Relaxed structures from a DFT study of an O vacancy near the interface of amorphous HfO2 on amorphous InGaZn4O7

They can include metastable forms and reference structures, such as a clean host or a free molecule. Learned potentials proposed many of the starting structures, and made any amorphous part.

A periodic cell (Ga11Hf40In11O156Zn44, charge +2), relaxed in HSE06:
262
Lattice="11 0 0 0 11 0 0 0 26.5684" pbc="T T T"
O 4.516 0.636 0.427
O 2.992 6.732 0.591
O 10.874 7.111 0.596
In 1.319 2.714 0.836
Zn 10.923 10.938 0.911
O 6.254 9.133 1.02
O 9.596 9.533 0.985
O 1.822 10.013 1.044
Zn 7.209 7.27 1.159
Zn 5.831 2.008 1.29
O 1.424 4.685 1.371
O 6.103 5.686 1.422
Zn 2.64 8.406 1.584
In 7.849 10.476 1.63
Zn 3.213 0.228 1.853
O 10.707 1.699 1.941
Zn 4.302 6.05 1.966
Zn 10.063 7.943 2.214
O 7.623 1.453 2.253
O 2.477 1.934 2.416
Ga 9.125 2.399 2.737
O 5.37 3.167 2.738
O 8.769 4.171 2.693
Zn 6.787 4.442 2.753
O 8.293 7.377 2.815
O 4.017 7.827 2.848
Zn 5.4 9.063 2.896
Zn 1.36 5.259 3.165
O 3.373 5.44 3.602
O 0.018 6.587 3.647
O 6.932 10.022 3.593
Zn 0.837 1.922 3.663
In 3.606 3.248 3.718
O 3.985 10.592 3.661
O 10.216 9.239 3.946
In 8.911 5.783 4.13
O 1.581 3.609 4.34
Zn 5.7 0.406 4.392
O 9.849 1.901 4.451
O 2.12 8.437 4.548
Zn 8.189 8.828 4.584
Zn 10.113 0.002 4.739
O 6.997 4.922 4.662
Ga 3.459 7.002 4.705
Ga 0.341 8.011 4.791
O 1.303 0.408 5.016
Ga 2.761 10.129 5.005
O 4.834 2.104 5.088
Zn 6.229 3.4 5.504
O 4.995 7.473 5.599
O 8.201 7.244 5.691
O 9.956 5.002 5.824
Zn 0.943 4.72 5.859
Zn 9.481 3.104 6.071
Zn 6.43 6.201 6.104
O 8.826 10.403 6.071
O 2.332 6.114 6.192
O 5.974 10.89 6.322
Ga 1.162 1.395 6.617
O 0.029 7.929 6.585
O 7.699 2.438 6.697
O 3.359 9.757 6.732
Zn 4.617 1.287 6.829
Zn 5.272 9.001 6.811
Ga 7.63 0.532 6.926
O 0.405 3.034 6.869
O 5.301 4.56 6.909
In 9.393 6.581 7.327
O 2.787 1.242 7.443
Zn 10.146 9.596 7.362
Zn 3.639 5.309 7.502
O 0.044 0.348 7.643
Zn 1.825 7.569 7.647
O 7.598 5.536 7.993
In 6.54 3.689 8.437
O 6.221 8.326 8.386
Ga 2.668 10.498 8.429
O 5.22 2.044 8.524
O 7.657 0.258 8.725
Zn 0.602 3.899 8.689
O 10.704 5.627 8.686
O 9.341 8.417 8.726
O 3.398 6.892 8.761
O 1.426 9.151 8.757
O 2.564 4.176 8.917
Zn 3.277 2.38 9.227
Ga 0.238 0.936 9.4
Zn 5.736 0.538 9.616
In 6.746 6.491 9.622
Zn 4.544 8.304 9.648
O 4.173 10.249 9.586
O 2.026 0.773 9.819
O 10.683 2.603 9.798
In 7.678 9.363 9.82
O 5.343 4.941 10.051
In 10.902 8.971 10.247
O 10.096 10.906 10.344
Zn 8.272 1.361 10.433
O 7.364 3.134 10.402
In 3.289 5.551 10.436
Ga 10.316 5.94 10.44
O 8.473 6.105 10.85
O 6.238 8.054 10.901
O 4.048 2.123 11.047
O 0.557 7.17 10.984
O 6.919 0.02 11.092
Zn 5.564 3.364 11.362
In 3.346 0.011 11.53
O 8.997 8.892 11.482
Zn 8.485 4.258 11.602
O 3.761 7.328 11.556
O 10.51 4.568 11.678
Zn 10.799 2.618 11.764
O 1.589 9.896 11.949
Zn 2.041 8.034 12.092
O 2.454 4.706 12.174
O 9.123 1.592 12.3
Zn 9.498 10.626 12.258
Zn 2.77 2.693 12.442
Zn 8.327 7.394 12.496
Ga 5.201 8.005 12.568
O 4.771 9.804 12.603
O 1.047 1.87 13.003
Zn 6.452 10.794 12.959
Zn 0.637 5.429 13.063
O 5.182 3.976 13.209
O 6.571 7.015 13.38
O 3.763 0.97 13.463
O 8.239 4.078 13.531
O 1.486 7.122 13.698
Zn 1.086 10.867 13.715
O 6.604 1.599 13.839
Zn 3.529 4.956 13.827
O 9.593 6.644 13.827
Ga 8.329 2.251 13.882
Zn 6.546 5.084 13.913
O 10.247 9.956 13.916
Zn 10.789 8.086 14.293
O 7.223 9.577 14.314
O 2.97 3.148 14.473
O 10.989 4.258 14.625
O 4.555 8.118 14.613
Zn 4.114 10.265 14.573
Hf 4.857 2.198 14.709
O 2.251 9.716 14.893
Hf 1.139 2.652 15.041
O 9.374 1.517 15.209
Hf 9.301 5.224 15.27
Hf 2.63 7.688 15.361
Hf 8.816 10.263 15.434
O 3.096 5.725 15.543
Hf 6.579 7.822 15.498
O 1.002 0.804 15.632
O 7.289 5.859 15.571
O 4.829 0.647 16.031
O 5.112 3.741 16.088
O 0.687 7.912 16.098
O 8.534 8.287 16.107
O 8.222 3.728 16.22
O 7.625 0.414 16.614
O 10.298 9.935 16.739
O 1.871 3.228 16.868
Hf 1.363 10.19 16.86
O 5.452 6.543 17.011
O 5.917 9.07 16.995
O 9.816 5.944 17.055
O 2.974 8.685 17.137
Hf 8.81 2.057 17.229
Hf 3.402 4.574 17.209
Hf 6.634 4.684 17.341
Hf 10.202 7.907 17.485
Hf 5.897 0.025 17.673
O 1.981 0.582 18.128
O 10.326 3.427 18.054
Hf 4.531 7.891 18.161
O 7.323 2.838 18.348
O 10.187 0.981 18.375
O 3.032 6.187 18.415
O 4.954 4.25 18.536
Hf 0.972 2.191 18.572
O 7.742 5.807 18.747
O 0.555 9.157 18.65
O 8.843 8.583 18.918
O 4.743 9.855 18.973
O 7.493 0.228 19.087
Hf 9.65 5.027 19.146
O 5.142 1.474 19.245
O 2.39 3.744 19.237
O 0.219 6.539 19.167
Hf 9.348 10.547 19.597
O 5.614 7.323 19.841
Hf 4.258 3.208 20.119
Hf 1.842 5.618 20.085
Hf 7.697 7.499 20.172
Hf 7.268 1.983 20.336
O 8.728 3.554 20.419
Hf 1.182 8.88 20.466
O 0.76 1.881 20.6
Hf 4.455 10.965 20.591
O 10.996 4.545 20.743
O 2.692 7.488 20.762
O 2.499 10.343 20.828
O 9.012 1.072 20.911
O 9.014 6.28 20.92
O 5.969 3.44 21.141
O 10.877 10.305 21.06
O 3.478 1.67 21.299
O 3.563 4.884 21.293
O 8.415 9.438 21.262
O 6.225 0.519 21.498
Hf 10.122 2.656 21.552
Hf 4.73 7.325 21.698
O 4.906 9.359 21.794
O 0.008 7.872 21.995
Hf 1.774 0.791 22.113
O 6.818 7.793 22.083
O 1.393 5.748 22.367
Hf 10.202 5.792 22.458
Hf 6.837 9.888 22.492
O 7.835 2.515 22.757
O 5.649 5.884 22.881
Hf 10.037 9.882 22.922
O 1.754 2.891 22.978
Hf 6.538 4.06 23.024
O 10.917 1.063 23.067
O 10.316 3.851 23.225
Hf 2.883 4.455 23.162
O 1.398 9.675 23.167
Hf 1.516 7.565 23.385
O 3.55 7.571 23.366
O 8.273 5.484 23.477
O 8.336 10.887 23.527
O 4.615 3.445 23.717
O 8.93 8.271 23.771
O 2.734 0.653 24.134
Hf 7.155 7.126 24.106
O 10.871 6.598 24.441
O 6.268 9.022 24.353
O 5.678 0.827 24.499
Hf 7.784 1.496 24.603
Hf 0.443 2.446 24.591
O 2.563 5.707 24.76
Zn 9.131 4.163 24.942
O 7.176 3.637 25.025
O 10.694 9.811 24.963
Hf 4.119 2.059 25.139
O 9.514 2.123 25.233
Hf 1.818 10.208 25.241
O 1.704 8.085 25.338
O 5.606 6.493 25.42
Hf 3.828 7.357 25.374
O 2.32 2.989 25.542
Hf 9.884 8.102 25.644
O 3.814 9.357 25.717
O 10.987 4.162 25.792
Hf 5.672 10.266 25.871
O 8.118 7.236 25.998
O 0.878 0.94 26.085
Zn 5.987 4.732 26.243
O 7.399 0.31 26.307
Hf 1.108 5.812 26.28
O 4.996 3.151 26.519

A periodic cell (Ga11Hf40In11O156Zn44), relaxed in HSE06:
262
Lattice="11 0 0 0 11 0 0 0 26.5684" pbc="T T T"
O 4.478 0.628 0.381
O 2.979 6.71 0.583
O 10.853 7.076 0.578
In 1.319 2.686 0.834
O 9.592 9.501 0.938
Zn 10.93 10.915 0.926
O 6.248 9.126 1
O 1.819 9.991 1.021
Zn 7.2 7.261 1.16
Zn 5.82 1.994 1.278
O 1.409 4.662 1.353
O 6.1 5.671 1.404
Zn 2.63 8.388 1.609
In 7.858 10.463 1.625
Zn 3.213 0.207 1.856
O 10.702 1.678 1.922
Zn 4.3 6.022 1.964
O 7.607 1.446 2.233
Zn 10.064 7.928 2.208
O 2.473 1.913 2.409
Ga 9.116 2.386 2.725
O 5.346 3.17 2.701
O 8.771 4.161 2.651
Zn 6.787 4.418 2.738
O 8.289 7.36 2.797
O 4.034 7.807 2.821
Zn 5.404 9.057 2.908
Zn 1.353 5.236 3.157
O 3.364 5.426 3.595
O 0.016 6.576 3.617
O 6.951 10.006 3.58
O 4.003 10.577 3.643
Zn 0.832 1.904 3.667
In 3.603 3.231 3.733
O 10.225 9.219 3.907
In 8.927 5.759 4.112
O 1.566 3.599 4.331
Zn 5.735 0.426 4.357
O 9.84 1.894 4.434
O 2.132 8.413 4.512
O 7.01 4.906 4.638
Zn 8.203 8.8 4.566
Ga 3.472 6.984 4.696
Zn 10.121 10.985 4.705
Ga 0.35 7.997 4.767
O 1.299 0.38 5.014
Ga 2.772 10.109 4.992
O 4.854 2.101 5.079
Zn 6.252 3.392 5.502
O 5.03 7.469 5.548
O 8.22 7.219 5.68
O 9.986 4.989 5.813
Zn 0.972 4.699 5.87
Zn 9.506 3.092 6.062
Zn 6.451 6.19 6.082
O 8.858 10.379 6.06
O 2.375 6.104 6.223
O 6.004 10.894 6.303
Ga 1.168 1.365 6.62
O 0.054 7.908 6.566
O 7.724 2.428 6.707
Zn 5.348 9.019 6.7
O 3.378 9.697 6.716
Zn 4.631 1.282 6.815
Ga 7.67 0.52 6.905
O 0.416 3.008 6.885
O 5.344 4.567 6.914
In 9.427 6.547 7.316
Zn 10.174 9.571 7.336
O 2.801 1.198 7.441
Zn 3.662 5.254 7.522
Zn 1.867 7.547 7.621
O 0.081 0.309 7.681
O 7.663 5.484 8.003
O 6.33 8.312 8.289
In 6.604 3.627 8.407
Ga 2.693 10.461 8.403
O 5.231 2.017 8.529
O 7.711 0.24 8.716
Zn 0.628 3.856 8.701
O 10.717 5.579 8.717
O 9.389 8.39 8.721
O 1.479 9.092 8.768
O 2.596 4.132 8.907
O 3.431 6.863 8.859
Zn 3.304 2.336 9.236
Ga 0.284 0.891 9.435
Zn 4.639 8.31 9.377
O 4.227 10.221 9.532
Zn 5.792 0.495 9.564
In 6.761 6.404 9.609
O 2.076 0.714 9.837
In 7.696 9.311 9.767
O 10.774 2.561 9.878
O 5.354 4.872 10.054
In 10.924 8.902 10.22
Zn 8.293 1.331 10.428
O 7.39 3.092 10.418
O 10.166 10.843 10.397
In 3.314 5.459 10.467
Ga 10.316 5.872 10.465
O 6.078 7.967 10.802
O 8.465 6.076 10.886
O 0.553 7.117 11.029
O 4.045 2.084 11.084
O 6.943 10.962 11.082
Zn 5.585 3.313 11.353
O 8.941 8.841 11.473
In 3.427 10.968 11.491
Zn 8.467 4.217 11.631
O 10.47 4.522 11.74
Zn 10.839 2.579 11.843
O 1.707 9.794 11.932
O 2.316 4.57 12.131
O 3.755 6.866 12.099
Zn 2.097 7.923 12.082
Zn 9.427 10.572 12.242
O 9.136 1.565 12.303
Zn 2.77 2.629 12.499
Zn 8.332 7.345 12.514
Ga 5.214 7.94 12.497
O 4.773 9.721 12.563
Zn 6.426 10.757 12.945
Zn 0.622 5.448 13.076
O 1.032 1.775 13.184
O 5.191 3.985 13.179
O 6.554 7.043 13.424
O 3.803 0.925 13.494
O 8.231 4.068 13.577
Zn 3.55 5.118 13.608
Zn 1.099 10.781 13.566
O 1.426 7.186 13.735
O 6.595 1.583 13.801
O 9.591 6.634 13.844
Ga 8.318 2.229 13.863
O 10.262 9.97 13.899
Zn 6.524 5.074 13.977
Zn 10.753 8.1 14.335
O 7.232 9.598 14.336
O 3.022 3.186 14.467
Hf 4.884 2.235 14.699
O 0.028 4.287 14.686
Zn 4.111 10.306 14.655
O 4.542 8.321 14.787
O 2.137 9.944 15.025
Hf 1.2 2.74 15.128
O 9.332 1.472 15.191
Hf 9.303 5.23 15.294
O 3.176 5.849 15.404
Hf 2.607 7.785 15.36
Hf 8.832 10.288 15.439
Hf 6.581 7.863 15.513
O 7.304 5.888 15.608
O 5.227 3.801 16.023
O 4.868 0.717 16.078
O 0.69 7.882 16.129
O 8.553 8.299 16.108
O 8.268 3.728 16.242
O 0.845 1.213 16.298
O 7.665 0.393 16.674
O 10.333 9.947 16.713
O 2.027 3.444 16.887
O 5.385 6.501 17.015
Hf 1.367 10.285 17.007
Hf 3.552 4.758 17.09
O 9.814 5.954 17.078
O 5.973 9.058 17.063
Hf 8.878 2.047 17.234
O 2.953 8.733 17.173
Hf 6.687 4.66 17.365
Hf 10.209 7.922 17.491
Hf 5.925 0.043 17.714
O 10.367 3.427 18.046
Hf 4.528 7.914 18.167
O 2.155 0.53 18.341
O 7.364 2.81 18.344
O 10.192 0.962 18.435
Hf 1.065 2.175 18.431
O 3.045 6.214 18.41
O 4.976 4.233 18.503
O 0.539 9.184 18.676
O 7.749 5.807 18.752
O 8.846 8.589 18.926
O 4.749 9.862 18.983
O 7.484 0.212 19.144
Hf 9.671 5.027 19.141
O 0.232 6.555 19.169
O 5.164 1.476 19.257
O 2.358 3.706 19.331
Hf 9.349 10.551 19.633
O 5.614 7.324 19.835
Hf 4.244 3.203 20.085
Hf 1.846 5.589 20.083
Hf 7.698 7.503 20.177
Hf 7.27 1.982 20.372
O 8.747 3.544 20.408
O 0.771 1.859 20.543
Hf 1.18 8.854 20.49
Hf 4.446 10.962 20.6
O 0.001 4.557 20.731
O 2.697 7.478 20.76
O 9.013 6.274 20.912
O 2.511 10.301 20.874
O 9.012 1.068 20.951
O 5.959 3.457 21.12
O 10.887 10.295 21.08
O 3.481 1.667 21.295
O 3.587 4.907 21.288
O 8.417 9.423 21.28
O 6.211 0.509 21.514
Hf 10.177 2.644 21.502
Hf 4.718 7.308 21.695
O 4.905 9.344 21.789
O 0.003 7.847 21.987
Hf 1.758 0.793 22.067
O 6.814 7.781 22.079
O 1.395 5.73 22.353
Hf 10.192 5.773 22.455
Hf 6.827 9.876 22.502
O 7.759 2.486 22.742
O 5.638 5.881 22.884
Hf 10.032 9.87 22.934
O 10.919 1.057 23.046
O 1.74 2.892 22.951
Hf 6.512 4.049 23.018
Hf 2.884 4.446 23.147
O 10.302 3.829 23.191
O 1.38 9.634 23.171
Hf 1.507 7.54 23.39
O 3.543 7.554 23.363
O 8.265 5.472 23.463
O 8.331 10.877 23.531
O 4.606 3.425 23.703
O 8.921 8.26 23.773
O 2.712 0.64 24.114
Hf 7.147 7.111 24.105
O 10.859 6.579 24.423
O 6.265 9.008 24.352
O 5.666 0.801 24.477
Hf 7.763 1.488 24.595
Hf 0.44 2.425 24.576
O 2.554 5.689 24.746
Zn 9.127 4.149 24.926
O 7.177 3.633 25.016
O 10.685 9.798 24.956
Hf 4.104 2.027 25.129
O 9.504 2.109 25.2
Hf 1.81 10.192 25.231
O 1.69 8.062 25.34
O 5.594 6.478 25.41
Hf 3.815 7.339 25.378
O 2.312 2.972 25.527
Hf 9.869 8.094 25.652
O 3.806 9.34 25.687
O 10.978 4.147 25.759
Hf 5.661 10.251 25.872
O 8.107 7.212 25.988
O 0.865 0.92 26.065
Zn 5.987 4.716 26.244
O 7.383 0.307 26.297
Hf 1.099 5.791 26.273
O 4.998 3.129 26.485
